Relaxed structures: amorphous SiO2/HfO2 with an oxide layer of 75% Nb and 25% P

Each slab has the added oxide between SiO2 below and HfO2 above. Learned potentials melted, quenched and relaxed it. DFT then relaxed only its middle, for up to 12 steps.

A slab (Hf24Nb6O116P2Si24), relaxed in r2SCAN:
172
Lattice="10.5 0 0 0 10.5 0 0 0 30" pbc="T T F"
O 4.05 3.231 5.239
O 6.595 4.036 5.311
O 1.349 4.02 5.491
O 7.47 6.649 5.502
O 6.12 1.372 5.649
O 3.249 5.728 5.722
O 5.039 7.69 5.657
Si 5.555 2.891 5.824
O 9.084 4.483 5.91
O 6.96 9.418 5.859
Si 2.902 4.169 5.972
Si 7.578 5.099 6.076
Si 6.583 7.89 6.138
O 8.576 0.774 6.33
Si 0.034 3.964 6.476
Si 3.808 7.034 6.486
Si 7.029 0.372 6.585
O 2.605 8.134 6.596
O 0.534 10.145 6.828
O 0.008 2.388 6.864
Si 9.966 0.881 7.14
O 5.448 2.96 7.43
Si 1.488 8.949 7.481
O 2.979 3.756 7.563
O 6.995 5.216 7.611
O 0.316 5.029 7.667
O 6.71 7.757 7.763
O 4.504 6.445 7.86
O 0.514 7.755 8.037
O 6.599 0.377 8.209
Si 6.077 6.374 8.33
Si 4.164 3.02 8.387
O 2.411 9.719 8.567
O 9.461 0.794 8.67
Si 0.559 6.25 8.678
O 3.743 1.508 8.795
O 1.23 1.465 9.322
O 2.087 6.178 9.319
Si 2.573 0.589 9.423
O 4.513 3.909 9.649
Si 6.386 0.454 9.815
O 6.021 6.125 9.908
O 10.043 6.066 9.911
Si 10.313 1.073 10.007
O 6.441 2.051 10.18
O 5.061 10.043 10.204
Si 5.141 4.976 10.657
O 3.611 7.901 10.674
Si 2.744 6.514 10.771
O 10.276 10.176 10.834
O 9.963 2.386 10.885
O 2.59 0.312 11.017
O 7.446 10.428 10.958
Si 4.728 8.887 11.332
O 3.851 5.538 11.412
Si 10.395 6.174 11.494
Si 6.526 2.703 11.68
O 6.13 4.258 11.67
O 1.489 6.347 11.785
O 9.858 7.631 11.937
O 6.192 8.43 11.917
Si 10.146 9.218 12.149
Si 9.498 3.184 12.212
O 9.802 4.793 12.152
O 7.965 2.745 12.408
Si 7.222 9.665 12.405
O 5.443 1.863 12.513
Si 2.499 10.292 12.536
O 3.91 9.444 12.653
O 1.106 9.505 12.864
O 8.766 9.575 12.929
O 10.3 2.526 13.478
O 2.86 0.971 13.598
O 6.431 10.258 13.704
Nb 4.743 1.029 14.067
P 0.136 2.609 15.002
O 4.876 2.37 15.242
O 1.56 3.179 15.151
O 8.243 7.916 15.424
O 4.667 10.136 15.436
O 0.009 1.216 15.605
O 5.711 4.751 15.729
O 9.817 3.642 15.767
O 7.76 0.422 15.942
Hf 6.64 9.255 15.944
O 5.71 7.287 16.11
O 2.941 4.749 16.645
Nb 1.131 4.498 16.678
P 6.08 5.928 16.651
O 0.103 6.114 16.653
O 10.366 8.994 16.749
Nb 9.27 7.511 16.896
Hf 9.347 0.202 16.983
Nb 4.61 3.529 17.049
O 7.574 5.964 17.149
O 3.347 1.862 17.162
Nb 3.919 10.496 17.254
O 2.479 9.48 17.415
O 8.003 9.08 17.607
O 5.556 9.635 17.674
O 6.091 2.808 17.86
O 5.372 5.415 17.953
O 0.988 3.517 18.218
O 8.943 0.915 18.862
O 3.713 3.583 18.915
O 8.918 7.202 18.976
O 1.064 0.395 19.128
O 0.937 7.722 19.105
O 3.554 7.906 19.15
O 3.637 0.468 19.231
O 8.462 4.021 19.226
Hf 2.213 2.136 19.29
Hf 7.385 5.806 19.343
O 6.275 7.492 19.355
O 6.428 0.54 19.51
Hf 7.363 2.28 19.474
Nb 2.088 9.075 19.502
Hf 7.183 9.219 19.51
O 0.601 2.403 20.618
O 5.862 5.446 20.63
Hf 10.077 0.529 20.651
Hf 4.42 4.119 20.747
Hf 9.897 4.055 20.742
O 0.53 5.612 20.728
Hf 4.655 7.437 20.678
Hf 10.128 7.383 20.66
Hf 4.851 0.583 20.814
O 5.812 2.533 20.763
O 5.726 9.24 21.017
O 0.613 9.267 20.991
O 8.586 9.351 20.957
O 3.231 2.242 21.123
O 8.504 5.846 21.129
O 8.572 2.179 21.165
O 3.37 5.8 21.2
O 3.2 9.275 21.191
O 4.421 0.526 22.818
O 9.669 0.527 22.811
O 4.418 4.023 22.818
O 9.668 4.024 22.813
O 4.416 7.521 22.812
O 9.665 7.522 22.806
O 1.891 0.526 23.012
O 7.138 0.522 23.008
O 1.888 4.024 23.012
O 7.137 4.021 23.011
O 1.885 7.524 23.001
O 7.136 7.523 23.001
Hf 3.005 2.276 23.302
Hf 8.254 2.273 23.295
Hf 3.002 5.775 23.296
Hf 8.252 5.773 23.29
Hf 3.002 9.273 23.294
Hf 8.252 9.272 23.288
Hf 0.415 0.522 24.399
Hf 5.666 0.52 24.403
Hf 0.413 4.024 24.401
Hf 5.666 4.022 24.404
Hf 0.413 7.523 24.393
Hf 5.665 7.521 24.396
O 1.559 2.274 24.826
O 4.368 2.276 24.782
O 6.811 2.27 24.822
O 9.616 2.275 24.773
O 1.558 5.776 24.82
O 4.366 5.776 24.773
O 6.81 5.774 24.818
O 9.615 5.778 24.769
O 1.56 9.27 24.818
O 4.368 9.271 24.768
O 6.811 9.269 24.818
O 9.617 9.274 24.763

A slab (Hf24Nb6O116P2Si24), relaxed in r2SCAN:
172
Lattice="10.5 0 0 0 10.5 0 0 0 30" pbc="T T F"
O 5.556 5.339 5.363
O 2.915 6.08 5.39
O 3.831 10.454 5.403
O 4.749 7.971 5.484
O 6.627 9.704 5.507
O 1.243 9.675 5.638
O 7.293 3.114 5.915
Si 4.431 6.442 5.869
O 9.223 9.119 5.905
Si 5.069 9.499 5.942
O 1.045 4.351 6.024
O 0.517 7.113 6.022
Si 2.395 0.167 6.201
O 1.891 1.73 6.256
O 9.864 2.401 6.327
Si 1.555 5.878 6.28
Si 6.113 4.17 6.362
Si 0.204 8.68 6.414
Si 7.862 9.688 6.583
Si 0.844 2.901 6.76
O 4.822 3.277 6.834
Si 8.362 2.306 6.893
O 8.015 0.734 7.072
O 4.457 6.346 7.483
O 5.171 9.845 7.542
O 6.718 4.893 7.7
O 2.683 10.059 7.688
O 7.599 8.615 7.798
O 1.917 5.953 7.861
O 0.293 8.938 8.021
Si 4.509 2.993 8.414
O 8.348 3.036 8.364
O 0.941 3.118 8.374
Si 3.371 5.82 8.546
Si 4.021 10.445 8.523
O 3.85 1.557 8.613
Si 7.117 3.914 8.944
O 3.652 4.265 8.963
O 5.882 2.924 9.255
Si 7.496 8.667 9.417
Si 10.439 8.913 9.601
O 7.284 7.108 9.749
O 3.679 6.572 9.947
O 8.896 9.312 9.898
O 3.884 9.767 9.949
Si 0.747 3.463 9.953
O 10.248 4.745 10.086
O 0.115 7.38 10.08
O 7.567 4.565 10.302
O 6.361 9.453 10.256
O 0.805 9.961 10.49
O 0.29 2.057 10.598
O 1.982 3.925 10.941
Si 7.354 6.021 10.921
Si 10.221 6.11 10.986
Si 4.968 9.441 11.105
Si 4.394 6.514 11.422
Si 0.694 0.758 11.466
O 5.91 5.939 11.635
O 8.757 6.295 11.697
O 4.567 8.056 11.828
O 0.853 6.007 12.127
O 4.846 0.027 12.251
O 2.062 0.925 12.335
Si 2.02 4.888 12.253
O 3.457 5.612 12.38
O 9.966 0.625 12.511
O 7.68 9.739 13.056
O 5.478 2.058 13.421
Si 8.803 0.326 13.534
Nb 3.555 0.692 13.528
O 1.662 4.064 13.602
O 7.997 1.714 13.941
P 6.606 2.346 14.347
O 6.935 3.894 14.307
O 7.873 6.898 14.287
O 9.649 4.702 14.384
O 3.186 9.704 14.487
Nb 7.609 8.694 14.685
Si 0.657 4.268 14.845
O 9.321 9.975 14.832
O 3.351 1.847 14.957
Nb 8.021 5.184 15.201
O 5.933 8.946 15.263
O 3.486 7.211 15.535
O 0.566 2.965 15.744
O 1.199 5.552 15.718
O 6.289 1.965 15.794
O 4.268 4.239 16.099
O 1.339 10.281 16.392
O 6.388 6.305 16.47
Nb 3.081 9.053 16.505
Hf 4.397 2.331 16.649
Nb 4.482 6.037 16.629
O 8.1 8.79 16.588
O 9.7 6.811 16.696
O 1.318 7.84 16.735
O 4.207 0.027 16.793
O 8.281 4.542 16.842
P 0.679 6.424 16.904
Hf 10.13 9.207 16.914
Hf 0.877 1.63 17.128
O 9.52 0.618 17.436
Hf 6.206 8.653 17.407
O 4.369 7.949 17.55
O 2.74 1.926 17.819
O 1.106 5.777 18.179
O 4.282 5.624 18.436
Hf 7.758 5.754 18.502
O 5.147 2.172 18.598
O 2.683 9.463 18.616
O 0.033 9.28 18.826
O 5.709 9.946 18.752
O 6.882 7.576 18.925
O 0.304 2.162 18.951
Hf 3.897 0.521 19.109
O 6.916 4.321 19.393
O 9.346 5.917 19.443
Nb 9.254 0.629 19.461
O 8.022 1.894 19.873
O 8.155 9.727 19.996
Hf 6.184 2.723 20.268
O 2.343 4.451 20.273
Hf 0.618 5.846 20.337
O 2.344 7.21 20.289
Hf 3.902 5.867 20.364
Hf 1.366 9.084 20.366
O 2.496 0.846 20.473
Hf 1.436 2.662 20.546
Hf 6.328 9.138 20.494
O 5.251 0.53 20.855
O 10.453 0.506 20.918
O 5.039 7.584 20.912
O 10.45 4.002 20.986
O 4.883 4.113 20.972
O 0.001 7.712 20.98
O 1.125 2.352 22.57
O 6.375 2.352 22.568
O 1.127 5.852 22.572
O 6.376 5.854 22.57
O 1.129 9.347 22.575
O 6.377 9.35 22.571
O 3.849 2.36 22.764
O 9.098 2.351 22.762
O 3.847 5.863 22.766
O 9.099 5.855 22.766
O 3.849 9.358 22.765
O 9.101 9.352 22.765
Hf 4.964 0.608 23.052
Hf 10.215 0.603 23.053
Hf 4.964 4.111 23.052
Hf 10.214 4.104 23.053
Hf 4.966 7.609 23.054
Hf 10.218 7.604 23.057
Hf 2.378 2.358 24.154
Hf 7.626 2.352 24.153
Hf 2.378 5.859 24.158
Hf 7.629 5.853 24.155
Hf 2.381 9.356 24.159
Hf 7.63 9.352 24.155
O 1.083 0.608 24.527
O 6.331 0.606 24.527
O 1.082 4.109 24.528
O 6.332 4.107 24.526
O 1.087 7.603 24.533
O 6.337 7.604 24.528
O 3.525 0.61 24.577
O 8.774 0.602 24.577
O 3.525 4.11 24.578
O 8.774 4.101 24.576
O 3.53 7.611 24.585
O 8.779 7.604 24.583

A slab (Hf24Nb6O116P2Si24), relaxed in r2SCAN:
172
Lattice="10.5 0 0 0 10.5 0 0 0 30" pbc="T T F"
O 7.792 6.409 5.364
O 9.318 0.576 5.478
O 6.5 4.325 5.517
O 5.131 6.697 5.472
O 0.735 9.336 5.502
O 4.4 3.028 5.555
O 9.634 3.344 5.648
O 1.735 3.892 5.74
O 7.236 1.981 5.803
O 2.828 7.731 5.761
Si 6.416 5.857 5.939
O 10.344 5.91 5.855
Si 8.843 1.992 6.138
Si 5.953 2.95 6.119
O 9.013 8.357 6.118
Si 9.833 9.723 6.214
Si 0.259 4.372 6.259
Si 9.035 6.769 6.32
Si 2.049 9.017 6.359
Si 3.193 3.701 6.468
O 2.794 10.474 6.467
Si 3.943 6.858 6.575
O 3.531 5.275 6.949
O 3.059 2.506 7.59
O 6.294 5.914 7.568
O 9.304 1.963 7.707
O 5.747 2.725 7.708
Si 2.815 0.906 7.819
O 4.352 7.884 7.811
O 1.593 8.544 7.842
O 9.842 10.011 7.814
O 0.318 4.396 7.886
O 8.743 6.346 7.893
Si 10.226 0.905 8.541
O 1.346 0.961 8.51
O 3.918 0.04 8.705
Si 7.461 5.685 8.67
O 7.516 4.09 8.987
Si 4.15 8.936 9.073
Si 6.2 3.17 9.181
O 1.252 6.409 9.28
Si 1.469 7.987 9.343
Si 0.838 4.858 9.377
O 2.18 3.992 9.654
O 4.913 3.952 9.75
O 2.899 8.41 9.986
O 5.477 8.874 9.96
O 8.057 9.229 9.953
O 9.809 0.691 10.063
O 7.098 6.367 10.078
O 0.218 8.632 10.121
O 6.689 2.019 10.192
Si 3.511 4.051 10.549
Si 9.527 9.637 10.496
O 10.345 4.677 10.688
Si 6.733 9.173 10.902
O 3.516 5.467 11.316
O 3.504 2.843 11.635
Si 6.948 1.556 11.717
Si 7.126 6.472 11.705
O 6.492 0.016 11.764
O 6.971 8.044 12.028
O 9.427 9.721 12.087
Si 10.05 5.265 12.219
O 8.549 5.906 12.197
O 8.469 1.705 12.259
O 5.843 5.814 12.447
O 0.761 6.324 12.518
O 5.972 2.395 12.716
Si 4.226 5.844 12.727
Si 9.416 0.575 12.97
O 0.508 1.069 13.025
O 3.452 7.085 13.344
O 2.002 9.503 13.325
Nb 4.254 2.678 13.393
O 10.024 4.281 13.528
O 2.893 1.292 13.655
O 4.034 4.491 13.699
Nb 1.481 7.577 13.789
P 1.659 0.401 13.861
O 10.307 8.211 14.158
O 8.922 0.187 14.408
O 4.816 2.268 15.227
O 1.263 0.35 15.307
Nb 9.778 3.802 15.435
O 1.684 6.934 15.505
Hf 8.883 8.964 15.459
O 7.917 7.166 15.65
O 8.388 2.656 15.697
O 0.708 2.854 15.987
O 4.754 0.152 16.551
O 7.596 10.022 16.554
P 4.631 1.683 16.651
O 9.552 4.965 16.865
O 10.105 8.682 16.946
O 5.564 7.813 17.004
O 3.244 2.051 17.148
O 6.322 5.077 17.092
O 2.377 9.451 17.097
Hf 1.29 1.205 17.231
Hf 7.841 1.328 17.211
Nb 7.087 6.761 17.231
Hf 1.375 7.698 17.406
O 5.824 2.183 17.49
O 9.822 0.793 17.625
Nb 4.197 9.035 17.619
O 3.279 7.384 18.311
O 8.111 3.048 18.637
O 4.282 4.126 18.628
O 0.99 5.863 18.6
O 7.951 8.032 18.61
O 0.802 3.197 18.725
O 7.82 5.58 18.927
Nb 6.094 4.305 18.988
Hf 9.659 4.565 18.963
Hf 9.352 9.595 18.986
O 7.597 0.44 19.091
O 1.67 0.724 19.101
O 0.63 8.499 19.124
Hf 2.478 4.431 19.299
O 4.567 9.402 19.3
O 5.662 5.946 19.886
O 9.701 0.625 20.425
Hf 0.826 1.879 20.408
Hf 8.022 1.891 20.398
Hf 7.786 7.087 20.448
Hf 4.233 7.531 20.385
O 2.697 5.943 20.541
O 9.702 5.919 20.485
Hf 0.935 7.094 20.484
O 6.373 3.243 20.591
O 2.365 3.222 20.84
O 9.606 3.214 20.771
O 9.292 8.476 20.826
O 6.13 8.216 20.939
O 2.533 8.429 20.961
O 0.811 1.992 22.537
O 4.308 1.993 22.537
O 7.809 1.994 22.539
O 0.811 7.244 22.529
O 4.312 7.245 22.529
O 7.813 7.244 22.531
O 0.811 4.519 22.727
O 4.308 4.519 22.724
O 7.81 4.52 22.727
O 0.811 9.771 22.727
O 4.316 9.772 22.726
O 7.814 9.773 22.723
Hf 2.559 3.402 23.019
Hf 6.059 3.404 23.017
Hf 9.559 3.404 23.018
Hf 2.563 8.656 23.01
Hf 6.064 8.656 23.01
Hf 9.561 8.655 23.013
Hf 0.812 0.739 24.121
Hf 4.314 0.739 24.12
Hf 7.813 0.74 24.12
Hf 0.812 5.991 24.114
Hf 4.31 5.992 24.113
Hf 7.811 5.992 24.114
O 2.559 2.032 24.495
O 6.056 2.036 24.493
O 9.563 2.034 24.493
O 2.562 4.842 24.544
O 6.059 4.846 24.539
O 9.56 4.844 24.542
O 2.56 7.284 24.482
O 6.061 7.287 24.484
O 9.564 7.285 24.486
O 2.564 10.09 24.54
O 6.066 10.093 24.542
O 9.559 10.091 24.545

A slab (Hf24Nb6O116P2Si24), relaxed in r2SCAN:
172
Lattice="10.5 0 0 0 10.5 0 0 0 30" pbc="T T F"
O 3.676 7.601 5.234
O 5.307 5.463 5.449
O 3.082 10.198 5.368
O 2.122 2.226 5.531
O 2.661 4.949 5.524
O 0.123 4.007 5.726
O 5.762 9.239 5.741
Si 3.829 6.07 5.831
Si 4.127 9.036 5.913
O 0.396 0.261 5.959
O 7.866 4.524 5.983
O 7.292 7.121 5.974
O 8.358 9.813 6.038
Si 1.979 0.696 6.107
O 8.884 2.026 6.084
Si 1.704 3.715 6.087
Si 6.698 5.622 6.33
Si 9.169 3.607 6.408
Si 7.172 8.71 6.407
Si 9.377 0.523 6.536
O 3.804 6.419 7.414
O 4.008 9.13 7.53
O 2.336 0.606 7.701
O 1.901 3.538 7.69
O 6.119 5.39 7.882
O 9.402 3.874 7.993
O 7.287 8.563 8.041
O 9.405 0.626 8.163
O 8.967 6.445 8.277
Si 3.455 10.267 8.525
Si 4.685 5.792 8.605
Si 9.754 5.168 8.898
O 4.608 0.813 9.048
O 0.86 5.498 8.95
Si 8.414 7.812 8.951
Si 2.041 4.361 9.072
O 3.639 4.682 9.192
O 9.716 8.741 9.155
Si 9.64 10.317 9.518
O 4.997 6.763 9.838
O 2.818 9.465 9.764
O 0.49 0.25 10.266
O 7.671 7.56 10.338
O 1.611 3.608 10.434
O 9.315 4.874 10.429
O 8.412 0.032 10.58
Si 4.694 1.089 10.698
O 3.311 1.821 11.036
Si 3.245 9.312 11.315
O 5.884 1.925 11.406
Si 4.603 6.737 11.408
O 4.645 10.139 11.456
Si 2.142 2.723 11.671
O 3.422 7.781 11.7
Si 0.78 0.256 11.868
Si 8.768 4.81 11.932
O 4.076 5.3 11.863
Si 7.416 7.49 11.918
O 7.619 3.67 11.962
Si 8.486 10.257 12.19
O 0.959 1.799 12.253
O 5.89 7.155 12.265
O 2.08 9.896 12.25
O 8.323 6.273 12.426
Si 6.917 2.362 12.588
O 7.739 8.906 12.61
O 10.024 10.123 12.636
O 7.873 1.067 12.92
O 2.662 3.48 12.974
O 9.87 4.399 13.071
Si 3.45 4.842 13.289
O 2.415 5.898 13.881
O 6.559 2.635 14.158
O 4.709 4.52 14.236
P 9.437 4.31 14.603
O 10.4 7.833 14.649
O 7.993 4.842 14.734
O 9.441 2.828 14.943
O 8.767 10.214 15.314
O 10.445 5.116 15.388
Hf 1.433 6.621 15.401
O 2.819 8.19 15.432
Nb 6.136 4.239 15.477
Hf 8.005 1.474 15.571
O 5.958 5.926 16.05
O 5.63 8.72 16.036
Nb 9.769 8.778 16.038
O 0.774 10.342 16.167
O 6.296 0.895 16.312
O 3.554 0.477 16.511
Nb 3.927 9.027 16.559
O 4.602 3.414 16.698
O 8.328 7.791 16.749
O 1.431 2.577 16.83
O 2.366 5.652 16.801
O 7.242 3.371 16.858
O 0.567 7.976 17.277
Nb 1.69 0.802 17.361
Hf 2.787 3.907 17.434
Hf 6.533 7.288 17.372
O 8.938 1.586 17.458
Hf 5.07 1.571 17.61
O 4.536 7.733 17.993
O 2.728 9.471 18.338
Nb 8.177 2.782 18.587
O 3.181 2.079 18.688
O 0.555 0.313 18.84
O 6.568 5.737 18.758
O 5.17 10.454 18.919
O 6.273 2.335 19.106
O 9.44 4.088 19.087
O 6.797 8.451 19.185
Hf 0.9 8.633 19.238
O 2.766 4.571 19.319
O 9.283 8.861 19.279
Nb 4.259 8.714 19.675
O 0.582 6.71 19.941
P 8.052 8.468 20.072
O 8.371 1.565 20.175
O 2.578 8.015 20.284
O 4.695 6.984 20.548
Hf 6.108 0.8 20.635
Hf 2.978 2.816 20.598
Hf 9.758 5.386 20.644
Hf 6.179 5.547 20.643
Hf 10.254 0.79 20.715
Hf 2.639 6.013 20.732
O 8.196 7.059 20.701
O 1.179 2.032 20.904
O 4.578 1.839 21.118
O 0.689 9.589 21.131
O 7.802 9.593 21.117
O 4.384 4.512 21.184
O 7.89 4.527 21.187
O 4.819 9.656 21.197
O 1.087 4.629 21.259
O 2.755 0.483 22.826
O 6.255 0.486 22.82
O 9.746 0.485 22.822
O 2.757 5.734 22.83
O 6.259 5.737 22.832
O 9.748 5.736 22.834
O 2.759 3.206 23.019
O 6.256 3.209 23.024
O 9.754 3.209 23.022
O 2.758 8.456 23.021
O 6.261 8.455 23.024
O 9.757 8.455 23.021
Hf 1.007 4.322 23.311
Hf 4.508 4.322 23.312
Hf 8.005 4.325 23.315
Hf 1.006 9.57 23.307
Hf 4.51 9.569 23.305
Hf 8.007 9.571 23.305
Hf 2.757 1.733 24.409
Hf 6.255 1.731 24.408
Hf 9.753 1.735 24.408
Hf 2.758 6.985 24.413
Hf 6.259 6.984 24.418
Hf 9.756 6.986 24.417
O 0.999 0.438 24.778
O 4.509 0.435 24.778
O 8.002 0.438 24.78
O 1.008 2.878 24.831
O 4.504 2.878 24.838
O 8.005 2.88 24.838
O 1.008 5.688 24.785
O 4.507 5.688 24.787
O 8.004 5.689 24.796
O 1.008 8.131 24.836
O 4.508 8.13 24.836
O 8.01 8.133 24.84

A slab (Hf24Nb6O116P2Si24), relaxed in r2SCAN:
172
Lattice="10.5 0 0 0 10.5 0 0 0 30" pbc="T T F"
O 2.317 4.683 5.167
O 10.159 4.002 5.329
O 4.77 3.497 5.36
O 4.715 6.122 5.437
O 7.372 3.883 5.719
Si 3.841 4.795 5.759
O 1.594 2.268 5.94
Si 1.159 3.825 5.955
O 6.919 7.622 5.971
O 6.469 1.469 6.192
Si 6.066 3.047 6.243
O 2.811 0.039 6.313
Si 8.874 3.632 6.281
O 8.157 9.908 6.314
Si 5.41 7.195 6.447
O 4.389 8.449 6.515
O 8.982 2.022 6.574
O 9.612 7.793 6.727
Si 7.846 0.887 6.87
Si 8.081 8.376 6.855
Si 2.26 1.358 7.089
Si 3.17 9.232 7.206
O 3.602 4.779 7.358
O 1.856 8.238 7.373
O 1.033 4.197 7.542
O 8.996 4.578 7.603
O 5.712 3.369 7.815
Si 0.318 7.854 7.848
O 3.384 2.216 7.902
O 5.585 6.609 7.962
O 1.217 0.791 8.192
Si 4.162 3.597 8.301
O 7.567 8.204 8.414
O 7.768 0.681 8.455
Si 10.361 4.846 8.456
O 0.245 6.421 8.622
O 3.718 9.927 8.582
O 10.392 9.069 8.825
Si 6.299 7.578 9.064
Si 0.433 10.49 9.375
O 5.782 9.036 9.518
Si 8.128 1.254 9.925
O 4.074 3.9 9.857
O 10.147 4.386 9.994
Si 4.335 9.425 10.028
O 9.691 0.77 10.078
O 8.107 2.859 10.12
O 6.391 6.672 10.359
O 1.466 10.145 10.614
O 4.372 0.266 10.92
O 4.067 7.993 10.915
O 7.013 0.751 11.002
Si 9.02 3.836 11.059
Si 4.344 3.908 11.441
Si 5.255 6.932 11.489
Si 5.584 0.985 11.75
O 5.205 2.588 11.872
O 8.073 4.896 11.863
O 4.896 5.383 11.861
O 9.808 2.96 12.182
O 2.906 3.957 12.201
Si 1.147 10.124 12.196
O 10.148 9.52 12.392
O 6.058 7.523 12.748
O 1.296 1.09 12.818
O 8.952 7.382 12.799
O 2.567 6.656 12.953
O 2.163 9.098 12.956
O 5.581 0.163 13.156
P 9.162 8.783 13.345
O 7.874 9.613 13.322
Si 2.442 5.017 13.354
Nb 7.695 5.877 13.538
O 0.937 4.537 13.612
Nb 0.493 2.609 13.662
P 2.728 7.953 13.828
Nb 6.112 9.078 14.136
O 4.141 8.338 14.208
O 8.89 5.134 14.483
O 3.404 4.922 14.626
O 6.142 5.147 14.624
O 9.693 1.833 14.79
O 9.762 8.8 14.755
O 7.348 7.583 14.941
O 1.731 2.539 15.114
O 1.9 7.744 15.08
O 6.235 9.87 15.769
Nb 4.807 5.057 15.959
Si 9.284 1.822 16.365
Hf 8.796 7.961 16.381
O 8.415 3.186 16.55
O 8.344 0.584 16.729
O 3.958 6.548 16.697
O 3.976 3.558 16.8
Hf 2.017 3.274 16.907
O 1.333 5.079 16.888
O 9.058 6.069 16.904
Hf 1.953 6.892 16.942
O 0.135 1.901 17.326
O 0.262 8.163 17.297
Si 6.945 10.394 17.34
O 6.216 4.988 17.464
O 5.69 0.993 17.575
O 7.54 8.834 17.562
Nb 8.383 4.601 17.773
O 2.172 7.38 18.902
O 1.986 2.942 18.965
O 9.62 3.903 18.953
O 7.178 0.214 19.117
O 7.671 6.05 19.132
O 1.856 0.005 19.183
O 7.179 3.399 19.205
Hf 0.621 8.796 19.186
Hf 0.454 1.567 19.423
Hf 5.856 1.813 19.384
Nb 5.887 5.188 19.419
O 9.813 10.346 19.419
O 4.69 3.699 19.711
O 4.642 6.435 19.718
O 9.826 7.82 20.195
O 4.218 1.414 20.495
Hf 2.958 3.298 20.704
Hf 3.032 7.124 20.742
Hf 8.241 10.471 20.746
O 9.53 1.85 20.829
Hf 8.494 3.568 20.839
O 4.187 8.78 20.796
Hf 3.059 10.331 20.836
Hf 8.361 6.834 20.861
O 2.309 5.157 21.114
O 6.962 1.627 21.22
O 1.686 1.703 21.234
O 6.741 5.104 21.241
O 1.637 8.688 21.196
O 9.431 5.198 21.298
O 7.364 8.687 21.256
O 2.881 3.421 22.906
O 8.132 3.418 22.909
O 2.877 6.928 22.904
O 8.129 6.917 22.908
O 2.883 10.419 22.901
O 8.135 10.412 22.909
O 0.356 3.421 23.097
O 5.609 3.419 23.103
O 0.353 6.921 23.097
O 5.604 6.919 23.1
O 0.358 10.42 23.096
O 5.609 10.419 23.102
Hf 1.474 1.67 23.387
Hf 6.724 1.668 23.395
Hf 1.47 5.173 23.388
Hf 6.721 5.171 23.394
Hf 1.473 8.671 23.386
Hf 6.722 8.669 23.393
Hf 4.137 3.418 24.49
Hf 9.389 3.418 24.49
Hf 4.134 6.92 24.488
Hf 9.387 6.919 24.49
Hf 4.137 10.418 24.487
Hf 9.392 10.416 24.489
O 0.038 1.668 24.91
O 2.845 1.671 24.858
O 5.285 1.668 24.916
O 8.098 1.671 24.864
O 0.035 5.17 24.913
O 2.841 5.175 24.859
O 5.282 5.17 24.916
O 8.095 5.171 24.863
O 0.037 8.669 24.913
O 2.844 8.675 24.859
O 5.285 8.667 24.915
O 8.095 8.668 24.866
